Relaxed structures from a DFT study of Y in place of Al at the 180° domain wall on (21-30) in wurtzite AlN

They can include metastable forms and reference structures, such as a clean host or a free molecule. Learned potentials proposed many of the starting structures, and made any amorphous part.

The defect with the wall at one place (Al107N108Y), relaxed in r2SCAN+rVV10:
216
Lattice="9.6921 0 0 0 8.5401 0 0 3.0522 28.6031" pbc="T T T"
N 2.54 0.248 0.38
N 7.385 0.248 0.381
Al 4.471 0.259 0.386
Al 9.317 0.259 0.386
N 0.117 2.066 0.73
Al 2.048 2.054 0.734
N 4.962 2.066 0.731
Al 6.894 2.054 0.734
N 2.539 5.747 1.436
Al 4.473 5.748 1.444
N 7.384 5.746 1.436
Al 9.319 5.749 1.442
N 0.131 7.569 1.772
Al 2.031 7.564 1.765
N 4.977 7.569 1.774
Al 6.876 7.564 1.766
N 2.553 2.692 2.475
Al 4.455 2.69 2.471
N 7.399 2.693 2.475
Al 9.301 2.691 2.468
N 0.131 4.516 2.82
Al 2.034 4.52 2.818
N 4.977 4.515 2.825
Al 6.878 4.52 2.818
N 2.553 8.181 3.526
Al 4.456 8.182 3.531
N 7.398 8.181 3.526
Al 9.302 8.182 3.528
N 0.13 1.469 3.873
Al 2.035 1.468 3.878
N 4.976 1.469 3.878
Al 6.881 1.468 3.878
N 2.555 5.131 4.577
Al 4.458 5.13 4.582
N 7.399 5.13 4.577
Al 9.304 5.13 4.573
N 0.131 6.957 4.926
Al 2.037 6.959 4.928
N 4.977 6.958 4.932
Al 6.883 6.959 4.929
N 2.555 2.08 5.634
Al 4.46 2.079 5.635
N 7.401 2.08 5.634
Al 9.307 2.079 5.627
N 0.134 3.908 5.964
Al 2.039 3.91 5.978
N 4.978 3.908 5.984
Al 6.881 3.909 5.979
N 2.556 7.569 6.688
Al 4.461 7.569 6.691
N 7.402 7.57 6.688
Al 9.308 7.568 6.684
N 0.134 0.855 7.027
Al 2.039 0.858 7.037
N 4.979 0.859 7.042
Al 6.885 0.859 7.038
N 2.563 4.521 7.733
Al 4.465 4.52 7.743
N 7.399 4.522 7.734
Al 9.305 4.522 7.709
N 0.134 6.34 8.081
Al 2.04 6.345 8.089
Al 6.882 6.349 8.09
N 4.979 6.35 8.097
N 2.556 1.468 8.797
Al 4.461 1.47 8.8
N 7.407 1.469 8.797
Al 9.315 1.467 8.78
N 0.138 3.308 9.085
Al 2.043 3.301 9.132
Al 6.884 3.298 9.136
N 4.984 3.298 9.151
Al 9.308 6.941 9.841
N 2.56 6.954 9.851
Al 4.46 6.957 9.86
N 7.404 6.959 9.851
N 0.139 8.749 10.161
Al 2.042 8.779 10.202
N 4.983 8.787 10.207
Al 6.881 8.786 10.2
Al 9.313 3.918 10.828
N 2.583 3.921 10.888
Al 4.473 3.925 10.914
N 7.407 3.92 10.9
Al 2.058 5.73 11.248
Al 6.901 5.744 11.248
N 0.121 5.737 11.259
N 4.968 5.742 11.256
N 2.571 9.392 11.944
N 7.386 9.413 11.946
Al 9.322 9.399 11.875
N 0.188 2.619 12.04
Al 4.491 9.417 11.961
Al 2.088 2.665 12.252
N 4.99 2.699 12.323
Al 6.896 2.682 12.282
Al 0.222 6.445 13.096
N 2.157 6.357 13.087
Al 5.055 6.381 13.086
N 6.973 6.39 13.073
Al 2.64 8.171 13.447
Al 7.491 8.187 13.447
N 9.428 8.254 13.437
N 4.568 8.182 13.454
N 2.269 3.284 14.102
Y 9.646 3.288 14.129
Al 5.056 3.308 14.162
N 7.087 3.31 14.17
Al 2.682 5.121 14.477
N 4.595 5.146 14.501
Al 7.439 5.246 14.526
N 9.321 5.423 14.554
N 2.135 8.784 15.21
Al 5.066 8.769 15.209
N 6.958 8.752 15.215
Al 0.224 8.74 15.265
Al 2.677 2.078 15.545
N 4.594 2.074 15.573
Al 7.434 2.012 15.662
N 9.313 1.893 15.797
N 2.142 5.73 16.258
Al 5.053 5.746 16.294
N 6.946 5.748 16.31
Al 0.231 5.78 16.306
Al 2.646 7.567 16.631
N 4.544 7.574 16.635
Al 7.496 7.563 16.654
N 9.399 7.558 16.691
N 2.137 2.676 17.326
Al 0.225 2.644 17.404
Al 5.052 2.69 17.358
N 6.944 2.69 17.381
Al 2.636 4.513 17.68
N 4.538 4.519 17.69
Al 7.488 4.515 17.694
N 9.399 4.502 17.682
Al 0.222 8.183 18.424
N 2.128 8.176 18.395
Al 5.064 8.18 18.397
N 6.97 8.184 18.403
Al 2.646 10.002 18.75
N 4.544 10.004 18.755
Al 7.491 10.007 18.776
N 9.396 9.999 18.815
N 2.124 5.125 19.444
Al 5.067 5.128 19.449
Al 0.218 5.124 19.452
N 6.974 5.128 19.453
Al 2.645 6.954 19.8
N 4.55 6.955 19.801
Al 7.49 6.957 19.807
N 9.396 6.951 19.814
Al 0.227 10.617 20.539
N 2.132 10.619 20.512
Al 5.064 10.618 20.513
N 6.968 10.62 20.523
Al 2.646 3.909 20.855
N 4.551 3.909 20.855
Al 7.491 3.908 20.861
N 9.397 3.908 20.863
Al 0.223 7.566 21.568
N 2.129 7.567 21.56
Al 5.069 7.568 21.56
N 6.974 7.569 21.563
Al 2.649 9.396 21.914
N 4.552 9.395 21.915
Al 7.492 9.397 21.921
N 9.398 9.393 21.93
Al 0.225 4.52 22.618
N 2.13 4.52 22.613
Al 5.07 4.519 22.614
N 6.975 4.52 22.616
Al 2.649 6.347 22.965
N 4.553 6.347 22.964
Al 7.494 6.347 22.967
N 9.399 6.346 22.97
Al 0.226 10.007 23.679
N 2.132 10.009 23.672
Al 5.071 10.008 23.672
N 6.976 10.01 23.675
Al 2.65 3.299 24.016
N 4.554 3.298 24.018
Al 7.496 3.298 24.018
N 9.401 3.298 24.021
Al 0.228 6.959 24.723
N 2.133 6.958 24.721
Al 5.073 6.959 24.72
N 6.978 6.958 24.723
Al 2.653 8.785 25.07
N 4.556 8.785 25.074
Al 7.498 8.785 25.072
N 9.402 8.785 25.078
Al 0.229 3.908 25.78
N 2.132 3.912 25.773
Al 5.075 3.907 25.778
N 6.977 3.912 25.774
Al 2.654 5.737 26.128
N 4.555 5.735 26.124
Al 7.5 5.737 26.129
N 9.401 5.735 26.125
Al 0.232 9.404 26.836
N 2.132 9.399 26.827
Al 5.078 9.404 26.834
N 6.977 9.399 26.828
Al 2.636 11.22 27.154
N 4.57 11.222 27.162
Al 7.481 11.219 27.155
N 9.416 11.222 27.163
Al 0.215 6.373 27.865
N 2.146 6.361 27.868
Al 5.06 6.373 27.865
N 6.992 6.361 27.868
Al 2.638 8.169 28.213
N 4.569 8.179 28.219
Al 7.483 8.168 28.213
N 9.415 8.179 28.219

The defect with the wall at one place (Al107N108Y), relaxed in r2SCAN+rVV10:
216
Lattice="9.6921 0 0 0 8.5401 0 0 3.0522 28.6031" pbc="T T T"
N 2.54 0.248 0.38
N 7.385 0.249 0.381
Al 4.471 0.259 0.386
Al 9.317 0.259 0.386
N 0.117 2.066 0.73
Al 2.048 2.054 0.734
N 4.962 2.066 0.732
Al 6.894 2.054 0.734
N 2.539 5.747 1.436
Al 4.473 5.749 1.444
N 7.384 5.747 1.436
Al 9.318 5.749 1.442
N 0.131 7.569 1.772
Al 2.03 7.564 1.765
N 4.976 7.569 1.774
Al 6.876 7.564 1.765
N 2.553 2.693 2.475
Al 4.454 2.691 2.471
N 7.399 2.693 2.475
Al 9.3 2.691 2.468
N 0.131 4.516 2.82
Al 2.033 4.521 2.818
N 4.976 4.516 2.825
Al 6.878 4.521 2.818
N 2.552 8.182 3.527
Al 4.455 8.183 3.531
N 7.397 8.182 3.526
Al 9.302 8.183 3.528
N 0.129 1.469 3.873
Al 2.034 1.469 3.878
N 4.975 1.47 3.878
Al 6.88 1.469 3.878
N 2.554 5.132 4.577
Al 4.457 5.13 4.582
N 7.398 5.132 4.577
Al 9.303 5.131 4.572
N 0.13 6.958 4.926
Al 2.036 6.959 4.929
N 4.976 6.959 4.932
Al 6.882 6.96 4.929
N 2.554 2.081 5.634
Al 4.459 2.08 5.635
N 7.4 2.081 5.633
Al 9.306 2.08 5.627
N 0.133 3.909 5.963
Al 2.038 3.911 5.978
N 4.977 3.909 5.982
Al 6.88 3.91 5.977
N 2.554 7.571 6.689
Al 4.459 7.571 6.69
N 7.401 7.572 6.686
Al 9.307 7.57 6.683
N 0.133 0.857 7.028
Al 2.037 0.859 7.037
N 4.978 0.86 7.042
Al 6.884 0.86 7.038
N 2.562 4.522 7.732
Al 4.463 4.521 7.74
N 7.397 4.524 7.732
Al 9.303 4.522 7.708
N 0.133 6.34 8.08
Al 2.04 6.345 8.092
N 4.977 6.351 8.095
Al 6.881 6.35 8.088
N 2.555 1.471 8.798
Al 4.461 1.471 8.801
N 7.406 1.472 8.797
Al 9.314 1.469 8.783
N 0.136 3.311 9.085
Al 2.041 3.306 9.134
N 4.982 3.301 9.149
Al 6.883 3.302 9.135
Al 9.307 6.944 9.836
N 7.401 6.958 9.845
N 2.555 6.952 9.855
Al 4.457 6.961 9.854
N 0.135 8.751 10.162
Al 2.04 8.778 10.196
N 4.981 8.79 10.208
Al 6.882 8.786 10.194
Al 9.312 3.914 10.828
N 2.579 3.927 10.889
Al 4.472 3.922 10.911
N 7.404 3.924 10.897
N 0.125 5.743 11.282
Al 2.037 5.742 11.282
N 4.979 5.746 11.264
Al 6.876 5.751 11.256
Al 9.312 9.382 11.896
N 0.186 2.612 12.036
N 2.578 9.381 11.957
Al 4.466 9.404 11.976
N 7.403 9.403 11.96
Al 2.088 2.669 12.247
N 4.988 2.695 12.317
Al 6.897 2.684 12.274
N 2.558 6.362 13.03
Al 4.492 6.386 13.015
N 7.341 6.4 12.994
Al 9.277 6.462 13.022
N 0.122 8.25 13.372
Al 2.056 8.181 13.374
N 4.953 8.201 13.384
Al 6.876 8.2 13.371
N 2.268 3.281 14.101
Y 9.65 3.293 14.125
Al 5.063 3.307 14.157
N 7.085 3.303 14.164
Al 2.677 5.104 14.502
N 4.628 5.138 14.51
Al 7.408 5.228 14.538
N 9.328 5.408 14.574
N 2.155 8.784 15.223
Al 5.041 8.777 15.234
N 6.963 8.752 15.232
Al 0.215 8.739 15.284
Al 2.679 2.071 15.543
N 4.592 2.079 15.572
Al 7.439 2.004 15.659
N 9.316 1.895 15.795
N 2.145 5.728 16.262
Al 5.057 5.744 16.293
Al 0.234 5.776 16.306
N 6.947 5.751 16.314
Al 2.648 7.566 16.629
N 4.542 7.568 16.638
Al 7.499 7.565 16.649
N 9.402 7.554 16.694
N 2.14 2.676 17.326
Al 0.228 2.645 17.405
Al 5.055 2.692 17.358
N 6.948 2.69 17.379
Al 2.639 4.51 17.685
N 4.54 4.518 17.693
Al 7.492 4.513 17.696
N 9.403 4.501 17.686
Al 0.225 8.181 18.427
N 2.131 8.173 18.397
Al 5.068 8.178 18.4
N 6.972 8.182 18.404
Al 2.647 10.001 18.749
N 4.547 10.003 18.754
Al 7.492 10.006 18.774
N 9.398 9.998 18.814
N 2.126 5.124 19.446
Al 0.221 5.123 19.454
Al 5.07 5.127 19.451
N 6.977 5.127 19.454
N 9.398 6.949 19.816
Al 2.647 6.953 19.802
N 4.553 6.954 19.802
Al 7.492 6.956 19.808
Al 0.229 10.616 20.539
N 2.134 10.618 20.512
Al 5.066 10.617 20.513
N 6.969 10.619 20.523
Al 2.648 3.907 20.856
N 4.553 3.908 20.856
Al 7.493 3.906 20.862
N 9.399 3.906 20.865
Al 0.225 7.565 21.569
N 2.131 7.566 21.561
Al 5.071 7.567 21.561
N 6.976 7.568 21.564
Al 2.65 9.395 21.915
N 4.553 9.394 21.915
Al 7.494 9.396 21.921
N 9.4 9.392 21.931
Al 0.226 4.519 22.619
N 2.132 4.519 22.614
Al 5.072 4.518 22.615
N 6.977 4.519 22.617
Al 2.65 6.346 22.965
N 4.555 6.346 22.965
Al 7.495 6.346 22.968
N 9.4 6.345 22.971
Al 0.227 10.007 23.68
N 2.133 10.009 23.672
Al 5.072 10.008 23.672
N 6.977 10.009 23.675
Al 2.652 3.298 24.016
N 4.556 3.297 24.018
Al 7.497 3.298 24.018
N 9.402 3.297 24.022
Al 0.229 6.959 24.724
N 2.134 6.957 24.722
Al 5.074 6.959 24.721
N 6.979 6.958 24.724
Al 2.654 8.784 25.07
N 4.557 8.785 25.074
Al 7.499 8.784 25.072
N 9.403 8.784 25.079
Al 0.23 3.907 25.78
N 2.132 3.912 25.774
Al 5.076 3.907 25.779
N 6.978 3.912 25.775
Al 2.655 5.737 26.129
N 4.556 5.734 26.124
Al 7.5 5.737 26.129
N 9.402 5.734 26.126
Al 0.233 9.403 26.836
N 2.132 9.399 26.827
Al 5.078 9.404 26.834
N 6.978 9.399 26.828
Al 2.636 11.219 27.155
N 4.57 11.222 27.163
Al 7.482 11.219 27.155
N 9.416 11.221 27.163
Al 0.215 6.373 27.865
N 2.147 6.361 27.868
Al 5.06 6.373 27.865
N 6.992 6.361 27.869
Al 2.638 8.169 28.213
N 4.569 8.179 28.219
Al 7.483 8.168 28.213
N 9.415 8.179 28.219

The defect with the wall at one place (Al107N108Y), relaxed in r2SCAN+rVV10:
216
Lattice="9.6921 0 0 0 8.5401 0 0 3.0522 28.6031" pbc="T T T"
N 2.543 0.248 0.382
N 7.388 0.248 0.382
Al 4.474 0.259 0.388
Al 9.32 0.259 0.387
N 0.12 2.066 0.731
Al 2.051 2.054 0.735
N 4.965 2.067 0.733
Al 6.897 2.054 0.736
N 2.542 5.747 1.437
Al 4.476 5.749 1.445
N 7.387 5.747 1.437
Al 9.321 5.749 1.443
N 0.133 7.569 1.773
Al 2.033 7.564 1.766
N 4.979 7.569 1.775
Al 6.879 7.564 1.767
N 2.556 2.693 2.476
Al 4.457 2.691 2.472
N 7.401 2.693 2.476
Al 9.303 2.691 2.47
N 0.133 4.516 2.821
Al 2.036 4.521 2.818
N 4.979 4.516 2.826
Al 6.881 4.521 2.82
N 2.554 8.182 3.527
Al 4.458 8.183 3.532
N 7.4 8.182 3.528
Al 9.304 8.183 3.53
N 0.132 1.469 3.874
Al 2.037 1.468 3.878
N 4.978 1.47 3.879
Al 6.882 1.469 3.88
N 2.556 5.132 4.577
Al 4.46 5.13 4.582
N 7.4 5.131 4.58
Al 9.304 5.131 4.574
N 0.132 6.958 4.928
Al 2.038 6.96 4.929
N 4.978 6.959 4.933
Al 6.884 6.96 4.932
N 2.556 2.081 5.634
Al 4.461 2.08 5.635
N 7.401 2.081 5.636
Al 9.307 2.08 5.628
N 0.134 3.909 5.965
Al 2.039 3.911 5.977
N 4.979 3.909 5.982
Al 6.882 3.909 5.982
N 2.557 7.572 6.688
Al 4.462 7.571 6.691
N 7.402 7.571 6.691
Al 9.308 7.569 6.685
N 0.134 0.857 7.028
Al 2.039 0.86 7.036
N 4.979 0.86 7.042
Al 6.885 0.86 7.041
N 2.564 4.524 7.728
Al 4.466 4.521 7.739
N 7.398 4.522 7.739
Al 9.303 4.523 7.711
N 0.134 6.341 8.083
Al 2.041 6.347 8.089
Al 6.884 6.349 8.096
N 4.98 6.35 8.097
N 2.555 1.474 8.798
Al 4.462 1.472 8.8
N 7.406 1.469 8.8
Al 9.313 1.467 8.783
N 0.133 3.311 9.088
Al 2.039 3.31 9.127
N 4.986 3.3 9.145
Al 6.886 3.297 9.148
Al 9.307 6.943 9.841
N 2.56 6.956 9.848
Al 4.466 6.96 9.856
N 7.402 6.954 9.858
N 0.133 8.753 10.164
Al 2.038 8.779 10.192
N 4.983 8.79 10.203
Al 6.883 8.788 10.202
Al 9.305 3.908 10.835
N 2.585 3.94 10.873
Al 4.478 3.93 10.897
N 7.393 3.905 10.919
N 0.127 5.74 11.279
Al 2.037 5.75 11.262
Al 6.893 5.74 11.274
N 4.991 5.751 11.272
Al 9.3 9.388 11.897
N 0.218 2.611 12.036
N 2.583 9.381 11.951
Al 4.473 9.387 11.971
N 7.389 9.403 11.97
Al 2.096 2.669 12.211
N 4.936 2.696 12.323
Al 6.849 2.687 12.346
N 2.576 6.391 13.01
Al 4.466 6.379 13.028
Al 9.3 6.435 13.049
N 7.392 6.346 13.051
Al 2.044 8.201 13.363
N 4.97 8.19 13.381
Al 6.898 8.18 13.383
N 0.108 8.256 13.365
N 2.443 3.317 14.082
Al 4.466 3.317 14.091
N 7.26 3.276 14.134
Y 9.572 3.302 14.103
N 4.896 5.149 14.453
Al 6.847 5.113 14.453
Al 2.129 5.242 14.466
N 0.211 5.428 14.502
N 2.141 8.769 15.226
Al 5.052 8.794 15.224
N 6.973 8.761 15.23
Al 0.205 8.731 15.279
Al 2.63 2.038 15.604
Al 7.453 2.019 15.628
N 4.54 2.072 15.575
N 9.356 1.898 15.793
N 6.961 5.732 16.286
Al 0.264 5.791 16.343
N 2.204 5.755 16.334
Al 5.028 5.751 16.308
Al 7.491 7.547 16.632
Al 2.669 7.579 16.649
N 4.559 7.585 16.637
N 9.392 7.55 16.691
Al 5.063 2.688 17.34
Al 0.224 2.648 17.412
N 2.132 2.683 17.352
N 6.956 2.684 17.359
Al 2.661 4.512 17.706
N 4.556 4.51 17.699
Al 7.493 4.514 17.674
N 9.407 4.505 17.684
Al 0.222 8.185 18.426
N 2.132 8.184 18.405
Al 5.08 8.182 18.402
N 6.98 8.175 18.399
Al 2.654 10.004 18.765
N 4.554 10.007 18.752
Al 7.492 10.003 18.764
N 9.397 9.999 18.817
N 6.986 5.124 19.447
Al 0.225 5.122 19.459
N 2.131 5.124 19.459
Al 5.082 5.125 19.454
N 9.404 6.95 19.816
Al 2.651 6.955 19.805
N 4.558 6.954 19.8
Al 7.499 6.954 19.804
Al 0.231 10.616 20.541
N 2.138 10.62 20.52
Al 5.073 10.619 20.512
N 6.975 10.617 20.518
Al 2.654 3.909 20.864
N 4.559 3.909 20.859
Al 7.498 3.905 20.858
N 9.403 3.906 20.866
Al 0.23 7.565 21.57
N 2.136 7.568 21.564
Al 5.076 7.566 21.561
N 6.981 7.566 21.562
Al 2.655 9.395 21.919
N 4.559 9.394 21.915
Al 7.498 9.395 21.918
N 9.404 9.391 21.932
Al 0.23 4.519 22.621
N 2.136 4.519 22.619
Al 5.077 4.518 22.616
N 6.982 4.519 22.616
Al 2.655 6.347 22.968
N 4.56 6.346 22.966
Al 7.5 6.346 22.967
N 9.405 6.345 22.971
Al 0.231 10.006 23.681
N 2.138 10.009 23.675
Al 5.077 10.007 23.673
N 6.982 10.009 23.674
Al 2.656 3.298 24.02
N 4.56 3.297 24.02
Al 7.501 3.297 24.018
N 9.406 3.297 24.023
Al 0.233 6.958 24.725
N 2.138 6.957 24.724
Al 5.079 6.959 24.721
N 6.983 6.957 24.723
Al 2.658 8.784 25.073
N 4.561 8.785 25.075
Al 7.503 8.784 25.072
N 9.407 8.784 25.08
Al 0.234 3.907 25.782
N 2.136 3.912 25.776
Al 5.08 3.907 25.78
N 6.982 3.912 25.775
Al 2.659 5.737 26.13
N 4.56 5.734 26.125
Al 7.504 5.736 26.13
N 9.405 5.734 26.127
Al 0.236 9.403 26.837
N 2.136 9.399 26.829
Al 5.082 9.403 26.835
N 6.981 9.399 26.828
Al 2.64 11.219 27.157
N 4.574 11.221 27.164
Al 7.485 11.219 27.156
N 9.419 11.221 27.165
Al 0.218 6.373 27.866
N 2.15 6.361 27.869
Al 5.064 6.373 27.866
N 6.995 6.361 27.869
Al 2.642 8.168 28.214
N 4.573 8.179 28.22
Al 7.486 8.168 28.214
N 9.418 8.179 28.22

The defect with the wall at one place (Al107N108Y), relaxed in r2SCAN+rVV10:
216
Lattice="9.6921 0 0 0 8.5401 0 0 3.0522 28.6031" pbc="T T T"
N 2.543 0.248 0.382
N 7.388 0.248 0.381
Al 4.475 0.26 0.388
Al 9.32 0.259 0.387
N 0.119 2.067 0.732
Al 2.051 2.054 0.736
N 4.965 2.067 0.733
Al 6.897 2.054 0.736
N 2.541 5.747 1.437
Al 4.475 5.749 1.446
N 7.386 5.746 1.437
Al 9.32 5.749 1.444
N 0.132 7.569 1.774
Al 2.032 7.564 1.766
N 4.978 7.569 1.776
Al 6.877 7.564 1.767
N 2.553 2.692 2.477
Al 4.455 2.691 2.472
N 7.399 2.692 2.477
Al 9.3 2.691 2.47
N 0.131 4.516 2.821
Al 2.033 4.521 2.819
N 4.976 4.515 2.826
Al 6.878 4.52 2.82
N 2.551 8.181 3.528
Al 4.455 8.182 3.532
N 7.396 8.181 3.528
Al 9.3 8.182 3.53
N 0.128 1.469 3.875
Al 2.033 1.468 3.879
N 4.973 1.469 3.879
Al 6.878 1.468 3.88
N 2.551 5.131 4.578
Al 4.455 5.13 4.582
N 7.395 5.13 4.579
Al 9.3 5.13 4.575
N 0.127 6.957 4.928
Al 2.033 6.959 4.929
N 4.973 6.958 4.933
Al 6.879 6.959 4.931
N 2.55 2.08 5.635
Al 4.455 2.079 5.635
N 7.395 2.08 5.636
Al 9.301 2.079 5.629
N 0.127 3.908 5.967
Al 2.033 3.91 5.978
N 4.973 3.908 5.982
Al 6.876 3.909 5.981
N 2.549 7.57 6.688
Al 4.454 7.57 6.69
N 7.395 7.57 6.69
Al 9.301 7.569 6.685
N 0.127 0.856 7.029
Al 2.031 0.858 7.038
N 4.971 0.859 7.042
Al 6.877 0.859 7.04
N 2.554 4.522 7.731
Al 4.456 4.52 7.739
N 7.39 4.521 7.737
Al 9.295 4.521 7.713
N 0.125 6.34 8.083
Al 2.032 6.346 8.089
N 4.971 6.348 8.095
Al 6.875 6.348 8.094
N 2.545 1.472 8.799
Al 4.451 1.47 8.8
N 7.396 1.469 8.799
Al 9.303 1.467 8.784
N 0.122 3.308 9.092
Al 2.028 3.307 9.131
N 4.973 3.3 9.145
Al 6.875 3.298 9.143
Al 9.297 6.944 9.839
N 2.55 6.955 9.848
Al 4.455 6.958 9.854
N 7.392 6.955 9.855
N 0.123 8.754 10.168
Al 2.029 8.777 10.197
N 4.973 8.787 10.204
Al 6.874 8.786 10.201
Al 9.296 3.907 10.839
N 2.564 3.936 10.88
Al 4.456 3.927 10.897
N 7.381 3.908 10.912
N 0.114 5.742 11.276
Al 2.025 5.749 11.262
N 4.979 5.749 11.271
Al 6.882 5.743 11.269
Al 9.293 9.39 11.899
N 2.566 9.373 11.957
Al 4.457 9.385 11.966
N 7.379 9.404 11.967
N 0.199 2.617 12.057
Al 2.075 2.666 12.232
N 4.909 2.692 12.319
Al 6.817 2.688 12.315
N 2.561 6.385 13.008
Al 4.45 6.372 13.024
N 7.384 6.352 13.043
Al 9.298 6.427 13.044
Al 2.022 8.198 13.389
N 4.985 8.188 13.392
Al 6.882 8.189 13.399
N 0.113 8.254 13.382
N 2.449 3.298 14.104
Al 4.415 3.304 14.108
N 7.213 3.295 14.102
Y 9.458 3.3 14.119
Al 6.814 5.134 14.433
N 4.872 5.148 14.454
Al 2.116 5.221 14.462
N 0.202 5.413 14.497
Al 4.479 8.786 15.148
N 2.563 8.752 15.151
N 7.369 8.791 15.164
Al 9.318 8.752 15.208
N 4.881 2.076 15.531
Al 6.819 2.054 15.513
Al 2.114 2.007 15.59
N 0.207 1.89 15.738
N 2.202 5.747 16.333
Al 5.032 5.75 16.308
N 6.961 5.722 16.271
Al 0.266 5.799 16.335
Al 7.46 7.528 16.654
N 9.388 7.544 16.697
Al 2.669 7.555 16.667
N 4.594 7.571 16.654
N 6.97 2.68 17.34
Al 0.272 2.66 17.438
N 2.209 2.7 17.403
Al 5.033 2.695 17.378
Al 2.681 4.52 17.716
N 4.572 4.523 17.708
Al 7.505 4.499 17.66
N 9.419 4.502 17.678
Al 0.233 8.189 18.409
N 2.142 8.188 18.404
Al 5.093 8.18 18.405
N 6.987 8.177 18.402
Al 7.501 10.01 18.744
Al 2.678 10.004 18.78
N 4.573 9.998 18.77
N 9.405 10.003 18.804
N 7.002 5.125 19.439
Al 0.234 5.129 19.456
N 2.14 5.132 19.464
Al 5.098 5.132 19.459
Al 2.66 6.958 19.811
N 4.567 6.956 19.807
Al 7.513 6.955 19.804
N 9.416 6.957 19.812
Al 0.239 10.616 20.539
N 2.146 10.619 20.528
Al 5.09 10.619 20.521
N 6.99 10.619 20.511
Al 2.662 3.91 20.865
N 4.57 3.909 20.859
Al 7.51 3.907 20.854
N 9.414 3.908 20.863
Al 0.239 7.568 21.568
N 2.145 7.571 21.567
Al 5.086 7.568 21.564
N 6.991 7.567 21.561
Al 2.664 9.397 21.925
N 4.569 9.396 21.92
Al 7.507 9.397 21.915
N 9.412 9.393 21.93
Al 0.239 4.52 22.62
N 2.144 4.521 22.62
Al 5.086 4.519 22.618
N 6.991 4.52 22.613
Al 2.662 6.348 22.97
N 4.567 6.347 22.967
Al 7.508 6.347 22.967
N 9.413 6.347 22.97
Al 0.237 10.008 23.681
N 2.144 10.01 23.678
Al 5.085 10.009 23.676
N 6.989 10.01 23.673
Al 2.662 3.299 24.021
N 4.567 3.299 24.021
Al 7.508 3.299 24.017
N 9.412 3.298 24.022
Al 0.238 6.96 24.724
N 2.143 6.959 24.725
Al 5.085 6.959 24.723
N 6.989 6.958 24.723
Al 2.663 8.785 25.074
N 4.566 8.786 25.077
Al 7.508 8.785 25.072
N 9.412 8.785 25.079
Al 0.238 3.908 25.782
N 2.14 3.913 25.777
Al 5.084 3.908 25.781
N 6.986 3.912 25.774
Al 2.662 5.737 26.131
N 4.564 5.735 26.126
Al 7.508 5.737 26.13
N 9.409 5.735 26.126
Al 0.239 9.404 26.838
N 2.139 9.399 26.83
Al 5.085 9.404 26.837
N 6.984 9.399 26.828
Al 2.642 11.22 27.157
N 4.577 11.222 27.165
Al 7.488 11.219 27.156
N 9.422 11.222 27.165
Al 0.22 6.374 27.866
N 2.152 6.361 27.87
Al 5.066 6.374 27.867
N 6.997 6.361 27.869
Al 2.643 8.168 28.215
N 4.574 8.18 28.221
Al 7.488 8.168 28.214
N 9.419 8.179 28.221
